Relaxed structures from a DFT study of these cases:
- 1,2-ethanedithiol adsorbed on amorphous HfO2 with 6.7 OH per nm²
- the reaction ethanedithiol → C2H5S2* + H* (by S-H scission; ethanedithiol = 1,2-ethanedithiol) on amorphous HfO2 with 6.7 OH per nm²
- the reaction OH* + ethanedithiol → C2H5S2* + H2O (ethanedithiol = 1,2-ethanedithiol) on amorphous HfO2 with 6.7 OH per nm²

They can include metastable forms and reference structures, such as a clean host or a free molecule. Learned potentials proposed many of the starting structures, and made any amorphous part.

A slab (C2H20Hf28O63S2), relaxed in r2SCAN+rVV10 with the first 49 atoms held:
115
Lattice="11.0452 0 0 -0.3012 10.8186 0 0 0 32.5" pbc="T T F"
H 3.936 6.808 6
O 4.146 7.474 6.655
H 0.503 1.544 7.021
H 2.618 3.776 7.006
O 1.034 0.885 7.479
O 1.971 3.436 7.627
H 6.892 8.544 7.691
O 1.544 9.102 7.87
O 9.528 8.735 8.066
Hf 3.057 7.979 8.209
H 4.377 10.627 8.22
O 2.018 6.307 8.3
O 4.565 9.685 8.312
O 6.901 8.256 8.61
Hf -0.088 9.996 8.558
O 10.165 4.413 8.75
Hf 2.333 1.742 8.914
O 4.261 1.958 8.916
Hf 1.026 4.792 8.981
H 6.879 6.044 8.958
O 9.872 0.572 9.287
O 6.962 5.309 9.578
O 7.57 2.533 9.751
Hf 8.725 8.243 9.782
O 1.72 0.124 9.932
Hf 5.617 9.168 10.042
O 1.548 3.061 10.13
Hf 8.717 4.309 10.109
O 3.958 7.954 10.117
Hf 5.618 2.347 10.356
O 9.403 6.454 10.39
O 10.53 9.066 10.431
O 5.564 0.263 10.567
Hf 8.797 1.012 10.78
O 7.66 9.826 10.836
O 0.983 5.385 10.872
O 5.046 4.194 10.951
O 6.887 7.56 10.973
O 9.74 2.813 11.216
Hf 6.206 5.764 11.69
O 1.466 8.172 11.661
Hf 0.732 10.249 11.7
Hf -0.152 6.857 11.828
Hf 0.517 3.438 11.92
O 7.726 4.499 11.956
O 4.279 2.08 12.061
O 6.846 1.814 12.203
Hf 3.387 7.977 12.179
O 5.192 9.052 12.168
O 9.973 0.156 12.245
O 0.987 1.481 12.342
O 4.171 6.113 12.33
O 2.798 10.165 12.544
Hf 5.178 0.306 12.638
O 10.299 5.036 12.596
Hf 4.02 4.003 12.756
O 9.399 8.088 12.786
Hf 7.372 8.71 12.758
O 2.084 3.867 13.169
O 6.73 6.888 13.472
O 6.684 10.461 13.527
Hf 7.469 3.118 13.62
O 5.759 4.237 13.611
O 0.456 9.895 13.727
O 0.389 6.87 13.92
Hf 10.785 1.058 13.974
O 8.855 1.713 14.22
O -0.082 3.15 14.247
O 3.007 8.111 14.25
O 4.39 0.217 14.5
Hf 10.219 5.148 14.58
Hf 10.146 8.58 14.733
Hf 2.257 10.091 14.745
O 8.278 4.683 14.816
O 7.948 8.76 14.848
H 5.782 4.867 14.926
O 3.193 5.193 15.024
O 1.551 1.223 15.085
O 6.554 1.865 15.107
Hf 7.93 0.155 15.202
Hf 1.859 3.327 15.173
O 3.882 2.855 15.352
Hf 7.411 6.691 15.38
Hf 1.93 6.792 15.38
O 9.65 10.505 15.374
O 9.453 6.829 15.62
O 0.736 5.048 15.829
O 5.869 5.309 15.845
O 0.968 8.607 15.886
Hf 4.922 1.299 16.106
O 3.128 10.64 16.682
O 6.15 10.602 16.659
Hf 4.187 4.654 16.813
H 6.039 9.657 16.886
O 6.623 7.645 16.956
H 9.755 2.362 17.104
H 0.423 0.669 17.177
O 2.956 6.459 17.173
O 2.33 3.597 17.268
H 6.05 7.132 17.546
H 2.604 10.55 17.497
S 8.726 1.647 17.594
O 5.071 2.798 17.619
H 1.675 4.198 17.644
H 0.739 9.212 17.779
H 3.177 6.913 17.99
H 9.12 10.203 17.98
C 0.169 0.558 18.232
C 9.726 0.335 18.419
H 5.682 2.837 18.357
O 4.905 5.529 18.492
H 0.502 1.451 18.763
S 0.835 9.982 18.9
H 5.572 5.172 19.08
H 9.455 0.332 19.474

A slab (C2H20Hf28O63S2), relaxed in r2SCAN+rVV10 with the first 49 atoms held:
115
Lattice="11.0452 0 0 -0.3012 10.8186 0 0 0 32.5" pbc="T T F"
H 3.936 6.808 6
O 4.146 7.474 6.655
H 0.503 1.544 7.021
H 2.618 3.776 7.006
O 1.034 0.885 7.479
O 1.971 3.436 7.627
H 6.892 8.544 7.691
O 1.544 9.102 7.87
O 9.528 8.735 8.066
Hf 3.057 7.979 8.209
H 4.377 10.627 8.22
O 2.018 6.307 8.3
O 4.565 9.685 8.312
O 6.901 8.256 8.61
Hf -0.088 9.996 8.558
O 10.165 4.413 8.75
Hf 2.333 1.742 8.914
O 4.261 1.958 8.916
Hf 1.026 4.792 8.981
H 6.879 6.044 8.958
O 9.872 0.572 9.287
O 6.962 5.309 9.578
O 7.57 2.533 9.751
Hf 8.725 8.243 9.782
O 1.72 0.124 9.932
Hf 5.617 9.168 10.042
O 1.548 3.061 10.13
Hf 8.717 4.309 10.109
O 3.958 7.954 10.117
Hf 5.618 2.347 10.356
O 9.403 6.454 10.39
O 10.53 9.066 10.431
O 5.564 0.263 10.567
Hf 8.797 1.012 10.78
O 7.66 9.826 10.836
O 0.983 5.385 10.872
O 5.046 4.194 10.951
O 6.887 7.56 10.973
O 9.74 2.813 11.216
Hf 6.206 5.764 11.69
O 1.466 8.172 11.661
Hf 0.732 10.249 11.7
Hf -0.152 6.857 11.828
Hf 0.517 3.438 11.92
O 7.726 4.499 11.956
O 4.279 2.08 12.061
O 6.846 1.814 12.203
Hf 3.387 7.977 12.179
O 5.192 9.052 12.168
O 9.959 0.161 12.253
O 0.984 1.477 12.339
O 4.174 6.112 12.33
O 2.793 10.163 12.542
Hf 5.179 0.305 12.641
O 10.294 5.038 12.589
Hf 4.023 4.002 12.756
O 9.399 8.09 12.788
Hf 7.374 8.712 12.758
O 2.088 3.869 13.163
O 6.73 6.89 13.472
O 6.685 10.463 13.531
Hf 7.468 3.112 13.626
O 5.762 4.232 13.615
O 0.447 9.898 13.722
O 0.386 6.867 13.918
Hf 10.778 1.059 13.972
O -0.079 3.154 14.216
O 3.01 8.107 14.248
O 8.854 1.716 14.265
O 4.382 0.201 14.504
Hf 10.214 5.147 14.572
Hf 10.147 8.579 14.739
Hf 2.244 10.08 14.741
O 8.275 4.684 14.811
H 5.788 4.858 14.928
O 7.947 8.762 14.851
O 3.189 5.197 15.024
O 1.542 1.224 15.087
O 6.542 1.857 15.108
Hf 7.925 0.142 15.218
Hf 1.856 3.328 15.161
O 3.876 2.854 15.342
Hf 7.408 6.691 15.378
Hf 1.922 6.8 15.38
O 9.653 10.506 15.384
O 9.45 6.826 15.618
O 0.729 5.044 15.824
O 5.873 5.301 15.847
O 0.972 8.615 15.865
Hf 4.91 1.295 16.1
O 6.108 10.579 16.64
H 10.685 1.9 16.688
O 3.093 10.645 16.692
Hf 4.184 4.657 16.807
O 6.602 7.647 16.944
H 6.006 9.634 16.869
O 2.948 6.452 17.173
O 2.32 3.613 17.265
H 0.162 10.466 17.256
H 6.027 7.133 17.532
H 2.513 10.613 17.465
O 5.038 2.789 17.621
H 1.671 4.249 17.591
C 10.29 2.093 17.687
S 8.601 1.416 17.765
H 10.192 3.174 17.815
H 3.15 6.917 17.989
H 8.993 0.205 18.228
H 5.609 2.81 18.392
O 4.906 5.527 18.489
H 1.166 2.026 18.59
S 0.139 10.543 18.602
C 0.203 1.529 18.72
H 5.604 5.178 19.045
H 10.892 1.712 19.736

A slab (C2H20Hf28O63S2), relaxed in r2SCAN+rVV10 with the first 49 atoms held:
115
Lattice="11.0452 0 0 -0.3012 10.8186 0 0 0 32.5" pbc="T T F"
H 3.936 6.808 6
O 4.146 7.474 6.655
H 0.503 1.544 7.021
H 2.618 3.776 7.006
O 1.034 0.885 7.479
O 1.971 3.436 7.627
H 6.892 8.544 7.691
O 1.544 9.102 7.87
O 9.528 8.735 8.066
Hf 3.057 7.979 8.209
H 4.377 10.627 8.22
O 2.018 6.307 8.3
O 4.565 9.685 8.312
O 6.901 8.256 8.61
Hf -0.088 9.996 8.558
O 10.165 4.413 8.75
Hf 2.333 1.742 8.914
O 4.261 1.958 8.916
Hf 1.026 4.792 8.981
H 6.879 6.044 8.958
O 9.872 0.572 9.287
O 6.962 5.309 9.578
O 7.57 2.533 9.751
Hf 8.725 8.243 9.782
O 1.72 0.124 9.932
Hf 5.617 9.168 10.042
O 1.548 3.061 10.13
Hf 8.717 4.309 10.109
O 3.958 7.954 10.117
Hf 5.618 2.347 10.356
O 9.403 6.454 10.39
O 10.53 9.066 10.431
O 5.564 0.263 10.567
Hf 8.797 1.012 10.78
O 7.66 9.826 10.836
O 0.983 5.385 10.872
O 5.046 4.194 10.951
O 6.887 7.56 10.973
O 9.74 2.813 11.216
Hf 6.206 5.764 11.69
O 1.466 8.172 11.661
Hf 0.732 10.249 11.7
Hf -0.152 6.857 11.828
Hf 0.517 3.438 11.92
O 7.726 4.499 11.956
O 4.279 2.08 12.061
O 6.846 1.814 12.203
Hf 3.387 7.977 12.179
O 5.192 9.052 12.168
O 9.956 0.165 12.261
O 0.982 1.475 12.334
O 4.173 6.113 12.329
O 2.796 10.179 12.549
Hf 5.153 0.299 12.637
O 10.295 5.039 12.59
Hf 4.024 4.004 12.772
O 9.403 8.092 12.799
Hf 7.381 8.695 12.752
O 2.086 3.873 13.159
O 6.733 6.883 13.47
O 6.694 10.459 13.5
Hf 7.476 3.127 13.597
O 5.776 4.244 13.608
O 0.449 9.901 13.727
O 0.394 6.871 13.914
Hf 10.791 1.059 13.982
O -0.072 3.153 14.214
O 3.021 8.112 14.239
O 8.861 1.731 14.267
O 4.435 0.147 14.531
Hf 10.237 5.153 14.575
O 8.292 4.686 14.81
Hf 10.161 8.594 14.758
Hf 2.251 10.088 14.759
H 5.796 4.868 14.922
O 7.934 8.755 14.854
O 3.207 5.197 15.009
O 1.568 1.22 15.063
O 6.569 1.869 15.099
Hf 7.909 0.129 15.161
Hf 1.858 3.322 15.163
O 3.894 2.853 15.273
Hf 7.431 6.687 15.384
Hf 1.94 6.799 15.372
O 9.626 10.521 15.39
O 9.471 6.83 15.622
O 0.755 5.052 15.814
O 5.885 5.304 15.843
O 0.992 8.617 15.858
Hf 4.924 1.338 16.089
H 9.161 2.63 16.193
O 3.108 10.693 16.707
O 6.226 10.7 16.717
Hf 4.19 4.663 16.803
O 6.715 7.568 17.026
H 6.122 9.783 17.025
O 2.366 3.567 17.236
O 2.991 6.474 17.152
H 7.605 4.102 17.411
H 2.498 10.767 17.447
S 9.493 2.609 17.502
O 5.064 2.817 17.587
H 6.137 7.055 17.611
H 1.671 4.085 17.657
H 9.124 4.988 17.689
C 8.543 4.104 17.968
H 3.171 6.915 17.985
H 5.626 2.842 18.383
O 4.902 5.494 18.511
H 5.403 4.973 19.142
H 7.724 1.837 19.405
C 8.303 4.138 19.465
H 7.837 5.09 19.73
H 9.237 4.063 20.022
S 7.154 2.859 20.076

A slab (C2H20Hf28O63S2), relaxed in r2SCAN+rVV10 with the first 49 atoms held:
115
Lattice="11.0452 0 0 -0.3012 10.8186 0 0 0 32.5" pbc="T T F"
H 3.936 6.808 6
O 4.146 7.474 6.655
H 0.503 1.544 7.021
H 2.618 3.776 7.006
O 1.034 0.885 7.479
O 1.971 3.436 7.627
H 6.892 8.544 7.691
O 1.544 9.102 7.87
O 9.528 8.735 8.066
Hf 3.057 7.979 8.209
H 4.377 10.627 8.22
O 2.018 6.307 8.3
O 4.565 9.685 8.312
O 6.901 8.256 8.61
Hf -0.088 9.996 8.558
O 10.165 4.413 8.75
Hf 2.333 1.742 8.914
O 4.261 1.958 8.916
Hf 1.026 4.792 8.981
H 6.879 6.044 8.958
O 9.872 0.572 9.287
O 6.962 5.309 9.578
O 7.57 2.533 9.751
Hf 8.725 8.243 9.782
O 1.72 0.124 9.932
Hf 5.617 9.168 10.042
O 1.548 3.061 10.13
Hf 8.717 4.309 10.109
O 3.958 7.954 10.117
Hf 5.618 2.347 10.356
O 9.403 6.454 10.39
O 10.53 9.066 10.431
O 5.564 0.263 10.567
Hf 8.797 1.012 10.78
O 7.66 9.826 10.836
O 0.983 5.385 10.872
O 5.046 4.194 10.951
O 6.887 7.56 10.973
O 9.74 2.813 11.216
Hf 6.206 5.764 11.69
O 1.466 8.172 11.661
Hf 0.732 10.249 11.7
Hf -0.152 6.857 11.828
Hf 0.517 3.438 11.92
O 7.726 4.499 11.956
O 4.279 2.08 12.061
O 6.846 1.814 12.203
Hf 3.387 7.977 12.179
O 5.192 9.052 12.168
O 9.958 0.163 12.252
O 0.985 1.477 12.335
O 4.178 6.113 12.334
O 2.797 10.164 12.54
Hf 5.169 0.298 12.639
O 10.287 5.042 12.584
Hf 4.028 3.998 12.766
O 9.4 8.094 12.793
Hf 7.376 8.715 12.759
O 2.088 3.879 13.157
O 6.74 6.889 13.478
O 6.681 10.466 13.535
Hf 7.474 3.109 13.616
O 5.773 4.237 13.616
O 0.451 9.898 13.718
O 0.387 6.867 13.915
Hf 10.776 1.058 13.972
O -0.084 3.157 14.196
O 3.013 8.112 14.247
O 8.852 1.715 14.279
O 4.383 0.206 14.506
Hf 10.215 5.157 14.564
Hf 10.155 8.587 14.746
Hf 2.239 10.085 14.745
O 8.282 4.665 14.834
H 5.797 4.86 14.925
O 7.941 8.764 14.858
O 3.191 5.209 15.017
O 1.541 1.232 15.075
O 6.562 1.877 15.139
Hf 1.85 3.321 15.148
Hf 7.923 0.13 15.23
O 3.876 2.863 15.295
Hf 7.4 6.719 15.392
Hf 1.92 6.805 15.373
O 9.652 10.501 15.36
O 9.445 6.829 15.615
O 0.724 5.037 15.816
O 5.877 5.301 15.848
O 0.979 8.614 15.859
Hf 4.907 1.317 16.09
H 9.732 2.787 16.362
O 6.076 10.585 16.626
O 3.081 10.669 16.692
Hf 4.167 4.671 16.795
H 7.824 4.261 16.905
O 6.533 7.699 16.907
H 5.975 9.637 16.855
O 2.33 3.578 17.245
O 2.911 6.443 17.179
C 9.901 2.52 17.408
H 2.49 10.674 17.449
H 10.925 2.15 17.511
H 5.993 7.176 17.519
O 5.046 2.817 17.606
H 1.683 4.184 17.623
S 8.815 1.111 17.794
H 10.375 4.52 17.988
H 3.137 6.899 17.993
H 7.745 1.885 18.075
S 7.993 4.395 18.243
H 5.729 2.951 18.271
C 9.69 3.729 18.302
O 4.879 5.554 18.473
H 5.557 5.211 19.058
H 9.881 3.493 19.35

A slab (C2H20Hf28O63S2), relaxed in r2SCAN+rVV10 with the first 49 atoms held:
115
Lattice="11.0452 0 0 -0.3012 10.8186 0 0 0 32.5" pbc="T T F"
H 3.936 6.808 6
O 4.146 7.474 6.655
H 0.503 1.544 7.021
H 2.618 3.776 7.006
O 1.034 0.885 7.479
O 1.971 3.436 7.627
H 6.892 8.544 7.691
O 1.544 9.102 7.87
O 9.528 8.735 8.066
Hf 3.057 7.979 8.209
H 4.377 10.627 8.22
O 2.018 6.307 8.3
O 4.565 9.685 8.312
O 6.901 8.256 8.61
Hf -0.088 9.996 8.558
O 10.165 4.413 8.75
Hf 2.333 1.742 8.914
O 4.261 1.958 8.916
Hf 1.026 4.792 8.981
H 6.879 6.044 8.958
O 9.872 0.572 9.287
O 6.962 5.309 9.578
O 7.57 2.533 9.751
Hf 8.725 8.243 9.782
O 1.72 0.124 9.932
Hf 5.617 9.168 10.042
O 1.548 3.061 10.13
Hf 8.717 4.309 10.109
O 3.958 7.954 10.117
Hf 5.618 2.347 10.356
O 9.403 6.454 10.39
O 10.53 9.066 10.431
O 5.564 0.263 10.567
Hf 8.797 1.012 10.78
O 7.66 9.826 10.836
O 0.983 5.385 10.872
O 5.046 4.194 10.951
O 6.887 7.56 10.973
O 9.74 2.813 11.216
Hf 6.206 5.764 11.69
O 1.466 8.172 11.661
Hf 0.732 10.249 11.7
Hf -0.152 6.857 11.828
Hf 0.517 3.438 11.92
O 7.726 4.499 11.956
O 4.279 2.08 12.061
O 6.846 1.814 12.203
Hf 3.387 7.977 12.179
O 5.192 9.052 12.168
O 9.95 0.162 12.265
O 0.981 1.473 12.337
O 4.172 6.112 12.329
O 2.796 10.173 12.545
Hf 5.159 0.304 12.634
O 10.297 5.04 12.594
Hf 7.382 8.698 12.746
Hf 4.02 4.008 12.76
O 9.403 8.09 12.786
O 2.09 3.853 13.171
O 6.729 6.886 13.468
O 6.686 10.457 13.499
Hf 7.472 3.119 13.621
O 5.761 4.228 13.616
O 0.448 9.904 13.728
O 0.386 6.873 13.917
Hf 10.787 1.064 13.98
O -0.074 3.153 14.205
O 3.019 8.11 14.241
O 8.858 1.72 14.275
O 4.414 0.184 14.516
Hf 10.22 5.143 14.581
Hf 10.157 8.582 14.746
O 8.273 4.697 14.795
O 7.948 8.765 14.835
Hf 2.256 10.082 14.753
H 5.792 4.863 14.927
O 3.204 5.192 15.015
O 1.551 1.215 15.092
O 6.552 1.851 15.095
Hf 7.905 0.127 15.156
Hf 1.849 3.322 15.179
O 3.875 2.846 15.357
Hf 7.416 6.691 15.377
Hf 1.933 6.797 15.373
O 9.637 10.515 15.41
O 9.456 6.83 15.616
O 0.75 5.056 15.81
O 5.879 5.309 15.844
O 0.986 8.616 15.86
Hf 4.923 1.306 16.108
O 3.138 10.642 16.694
O 6.231 10.676 16.71
Hf 4.19 4.667 16.807
H 9.942 1.178 16.912
O 6.636 7.645 16.953
H 6.137 9.744 16.991
O 2.964 6.465 17.161
O 2.336 3.622 17.271
H 0.226 10.78 17.256
S 9.69 2.394 17.443
H 6.055 7.139 17.542
H 2.55 10.604 17.466
O 5.07 2.807 17.62
H 1.66 4.222 17.61
H 3.167 6.934 17.974
H 5.715 2.853 18.328
O 4.912 5.543 18.487
H 1.332 2.036 18.65
S 0.446 10.517 18.557
C 10.261 1.983 19.126
H 5.598 5.184 19.051
C 0.62 1.403 19.181
H 9.542 1.308 19.592
H 10.235 2.935 19.663
H 0.937 1.333 20.224

A slab (C2H20Hf28O63S2), relaxed in r2SCAN+rVV10 with the first 49 atoms held:
115
Lattice="11.0452 0 0 -0.3012 10.8186 0 0 0 32.5" pbc="T T F"
H 3.936 6.808 6
O 4.146 7.474 6.655
H 0.503 1.544 7.021
H 2.618 3.776 7.006
O 1.034 0.885 7.479
O 1.971 3.436 7.627
H 6.892 8.544 7.691
O 1.544 9.102 7.87
O 9.528 8.735 8.066
Hf 3.057 7.979 8.209
H 4.377 10.627 8.22
O 2.018 6.307 8.3
O 4.565 9.685 8.312
O 6.901 8.256 8.61
Hf -0.088 9.996 8.558
O 10.165 4.413 8.75
Hf 2.333 1.742 8.914
O 4.261 1.958 8.916
Hf 1.026 4.792 8.981
H 6.879 6.044 8.958
O 9.872 0.572 9.287
O 6.962 5.309 9.578
O 7.57 2.533 9.751
Hf 8.725 8.243 9.782
O 1.72 0.124 9.932
Hf 5.617 9.168 10.042
O 1.548 3.061 10.13
Hf 8.717 4.309 10.109
O 3.958 7.954 10.117
Hf 5.618 2.347 10.356
O 9.403 6.454 10.39
O 10.53 9.066 10.431
O 5.564 0.263 10.567
Hf 8.797 1.012 10.78
O 7.66 9.826 10.836
O 0.983 5.385 10.872
O 5.046 4.194 10.951
O 6.887 7.56 10.973
O 9.74 2.813 11.216
Hf 6.206 5.764 11.69
O 1.466 8.172 11.661
Hf 0.732 10.249 11.7
Hf -0.152 6.857 11.828
Hf 0.517 3.438 11.92
O 7.726 4.499 11.956
O 4.279 2.08 12.061
O 6.846 1.814 12.203
Hf 3.387 7.977 12.179
O 5.192 9.052 12.168
O 9.971 0.176 12.258
O 4.177 6.125 12.347
O 1.001 1.492 12.355
Hf 5.154 0.298 12.636
O 10.287 5.044 12.594
O 2.789 10.191 12.559
Hf 7.382 8.691 12.747
Hf 4.039 3.957 12.817
O 9.411 8.104 12.803
O 2.07 3.999 13.145
O 6.75 6.894 13.471
O 6.702 10.463 13.479
Hf 7.486 3.152 13.583
O 5.812 4.315 13.594
O 0.448 9.918 13.736
O 0.394 6.877 13.922
Hf 10.783 1.069 13.988
O -0.064 3.161 14.208
O 8.856 1.741 14.279
O 3.002 8.119 14.25
O 4.475 0.078 14.544
Hf 10.244 5.162 14.576
O 3.879 2.806 14.843
O 8.299 4.709 14.827
Hf 10.154 8.614 14.759
Hf 2.256 10.088 14.765
H 5.776 4.927 14.913
O 7.933 8.768 14.857
O 6.541 1.902 15.034
Hf 7.883 0.149 15.14
O 1.534 1.24 15.102
Hf 1.876 3.338 15.104
O 3.22 5.242 15.108
Hf 7.458 6.702 15.392
Hf 1.912 6.82 15.385
O 9.609 10.537 15.402
O 9.497 6.845 15.628
O 0.768 5.026 15.822
O 5.865 5.376 15.833
O 0.989 8.646 15.869
Hf 4.848 1.468 15.972
H 8.901 2.811 16.557
O 6.52 0.047 16.723
O 3.099 10.803 16.7
Hf 4.207 4.855 16.879
O 2.631 3.399 17.116
O 6.848 7.52 17.097
H 6.071 9.995 17.12
H 10.205 3.842 17.192
O 2.927 6.576 17.21
H 10.632 1.305 17.308
H 2.777 0.115 17.42
O 5.22 3.011 17.417
C 9.452 3.096 17.455
H 6.144 3.16 17.681
H 6.221 7.069 17.683
H 2.011 3.358 17.865
H 3.037 7.069 18.026
C 10.122 1.886 18.082
H 8.347 5.128 18.135
H 9.392 1.222 18.552
S 8.291 3.879 18.633
O 4.924 5.713 18.556
H 5.51 5.215 19.13
S 0.373 2.307 19.29
H 10.699 3.227 19.959

A slab (C2H18Hf28O62S2), relaxed in r2SCAN+rVV10 with the first 49 atoms held:
112
Lattice="11.0452 0 0 -0.3012 10.8186 0 0 0 32.5" pbc="T T F"
H 3.936 6.808 6
O 4.147 7.473 6.655
H 0.503 1.544 7.021
H 2.618 3.776 7.005
O 1.034 0.885 7.479
O 1.971 3.436 7.627
H 6.892 8.544 7.691
O 1.544 9.102 7.869
O 9.528 8.735 8.066
Hf 3.057 7.979 8.209
H 4.377 10.627 8.22
O 2.018 6.307 8.3
O 4.565 9.685 8.312
O 6.901 8.257 8.61
Hf -0.088 9.996 8.559
O 10.165 4.413 8.75
Hf 2.333 1.742 8.914
O 4.261 1.958 8.916
Hf 1.026 4.792 8.981
H 6.879 6.044 8.958
O 9.872 0.572 9.287
O 6.962 5.309 9.578
O 7.571 2.533 9.751
Hf 8.725 8.243 9.782
O 1.72 0.124 9.932
Hf 5.617 9.168 10.042
O 1.548 3.061 10.13
Hf 8.717 4.309 10.109
O 3.958 7.954 10.117
Hf 5.618 2.347 10.356
O 9.403 6.454 10.389
O 10.53 9.066 10.431
O 5.564 0.263 10.567
Hf 8.797 1.012 10.78
O 7.66 9.826 10.836
O 0.983 5.385 10.872
O 5.046 4.194 10.951
O 6.887 7.56 10.973
O 9.74 2.813 11.216
Hf 6.206 5.764 11.69
O 1.466 8.172 11.661
Hf 0.733 10.249 11.7
Hf -0.152 6.857 11.828
Hf 0.517 3.438 11.92
O 7.726 4.499 11.956
O 4.279 2.079 12.061
O 6.846 1.814 12.203
Hf 3.387 7.977 12.179
O 5.192 9.052 12.168
O 9.951 0.158 12.267
O 0.974 1.474 12.337
O 4.178 6.112 12.332
O 2.796 10.173 12.546
Hf 5.151 0.301 12.636
O 10.301 5.036 12.601
Hf 7.394 8.71 12.734
Hf 4.029 4.008 12.776
O 9.411 8.088 12.783
O 2.092 3.851 13.155
O 6.747 6.885 13.461
O 6.692 10.461 13.482
Hf 7.476 3.125 13.617
O 5.769 4.249 13.639
O 0.454 9.898 13.729
O 0.385 6.871 13.922
Hf 10.791 1.06 13.992
O -0.07 3.155 14.241
O 3.029 8.098 14.235
O 8.865 1.732 14.257
O 4.426 0.148 14.529
Hf 10.223 5.157 14.587
Hf 10.167 8.589 14.75
O 8.273 4.709 14.791
O 7.965 8.771 14.814
Hf 2.251 10.078 14.763
H 5.796 4.877 14.969
O 3.214 5.15 14.997
Hf 7.921 0.132 15.133
O 1.577 1.214 15.066
O 6.568 1.858 15.097
Hf 1.859 3.317 15.162
O 3.899 2.835 15.338
Hf 7.399 6.714 15.348
Hf 1.959 6.787 15.374
O 9.639 10.519 15.394
O 9.435 6.844 15.629
O 0.758 5.061 15.818
O 5.875 5.329 15.891
O 1.01 8.597 15.859
Hf 4.949 1.289 16.11
O 6.397 7.826 16.733
O 3.122 10.644 16.713
O 6.242 10.641 16.673
Hf 4.178 4.601 16.795
H 6.159 9.669 16.836
O 3.111 6.464 17.102
H 5.607 7.399 17.083
O 2.333 3.574 17.244
H 2.531 10.693 17.471
O 5.046 2.741 17.609
H 1.676 4.128 17.68
H 3.183 6.98 17.934
H 5.528 2.919 18.428
H 4.58 9.079 18.656
H 6.272 7.125 19.027
S 4.964 5.073 19.225
S 3.643 8.492 19.422
C 5.724 6.621 19.824
C 4.783 7.589 20.52
H 6.464 6.299 20.562
H 5.354 8.329 21.085
H 4.13 7.06 21.216

A slab (C2H18Hf28O62S2), relaxed in r2SCAN+rVV10 with the first 49 atoms held:
112
Lattice="11.0452 0 0 -0.3012 10.8186 0 0 0 32.5" pbc="T T F"
H 3.936 6.808 6
O 4.147 7.473 6.655
H 0.503 1.544 7.021
H 2.618 3.776 7.005
O 1.034 0.885 7.479
O 1.971 3.436 7.627
H 6.892 8.544 7.691
O 1.544 9.102 7.869
O 9.528 8.735 8.066
Hf 3.057 7.979 8.209
H 4.377 10.627 8.22
O 2.018 6.307 8.3
O 4.565 9.685 8.312
O 6.901 8.257 8.61
Hf -0.088 9.996 8.559
O 10.165 4.413 8.75
Hf 2.333 1.742 8.914
O 4.261 1.958 8.916
Hf 1.026 4.792 8.981
H 6.879 6.044 8.958
O 9.872 0.572 9.287
O 6.962 5.309 9.578
O 7.571 2.533 9.751
Hf 8.725 8.243 9.782
O 1.72 0.124 9.932
Hf 5.617 9.168 10.042
O 1.548 3.061 10.13
Hf 8.717 4.309 10.109
O 3.958 7.954 10.117
Hf 5.618 2.347 10.356
O 9.403 6.454 10.389
O 10.53 9.066 10.431
O 5.564 0.263 10.567
Hf 8.797 1.012 10.78
O 7.66 9.826 10.836
O 0.983 5.385 10.872
O 5.046 4.194 10.951
O 6.887 7.56 10.973
O 9.74 2.813 11.216
Hf 6.206 5.764 11.69
O 1.466 8.172 11.661
Hf 0.733 10.249 11.7
Hf -0.152 6.857 11.828
Hf 0.517 3.438 11.92
O 7.726 4.499 11.956
O 4.279 2.079 12.061
O 6.846 1.814 12.203
Hf 3.387 7.977 12.179
O 5.192 9.052 12.168
O 9.959 0.163 12.262
O 0.983 1.478 12.337
O 4.173 6.114 12.331
Hf 5.163 0.3 12.635
O 10.294 5.038 12.587
O 2.799 10.176 12.553
Hf 4.019 4 12.749
O 9.413 8.098 12.783
Hf 7.383 8.683 12.755
O 2.087 3.867 13.163
O 6.765 6.872 13.489
O 6.686 10.453 13.493
Hf 7.473 3.132 13.616
O 5.757 4.247 13.608
O 0.455 9.909 13.729
O 0.394 6.868 13.91
Hf 10.785 1.065 13.986
O -0.079 3.157 14.221
O 3.014 8.109 14.244
O 8.855 1.727 14.253
O 4.424 0.184 14.528
Hf 10.209 5.156 14.569
Hf 10.152 8.607 14.741
O 8.28 4.684 14.806
O 7.96 8.776 14.832
Hf 2.253 10.096 14.757
H 5.73 4.956 14.863
O 3.166 5.187 15.024
Hf 7.914 0.132 15.141
O 1.567 1.229 15.07
O 6.559 1.871 15.089
Hf 1.84 3.329 15.165
O 3.884 2.866 15.336
Hf 1.909 6.813 15.365
O 9.634 10.53 15.396
Hf 7.412 6.72 15.452
O 9.47 6.853 15.601
O 0.717 5.044 15.833
O 5.789 5.398 15.791
O 0.992 8.62 15.865
Hf 4.941 1.329 16.101
O 3.12 10.686 16.708
O 6.245 10.703 16.702
Hf 4.167 4.659 16.764
O 6.556 7.844 16.88
H 6.165 9.753 16.947
O 2.956 6.459 17.163
O 2.355 3.57 17.253
H 6.018 7.377 17.545
H 2.527 10.718 17.464
O 5.161 2.875 17.567
H 1.7 4.126 17.689
S 8.029 4.96 17.78
H 9.365 5.115 17.828
H 3.045 6.972 17.972
H 5.955 3.011 18.091
S 4.935 5.79 18.969
H 7.7 6.687 19.436
C 7.68 5.597 19.459
H 6.291 4 19.903
C 6.322 5.093 19.917
H 8.465 5.23 20.123
H 6.172 5.401 20.954
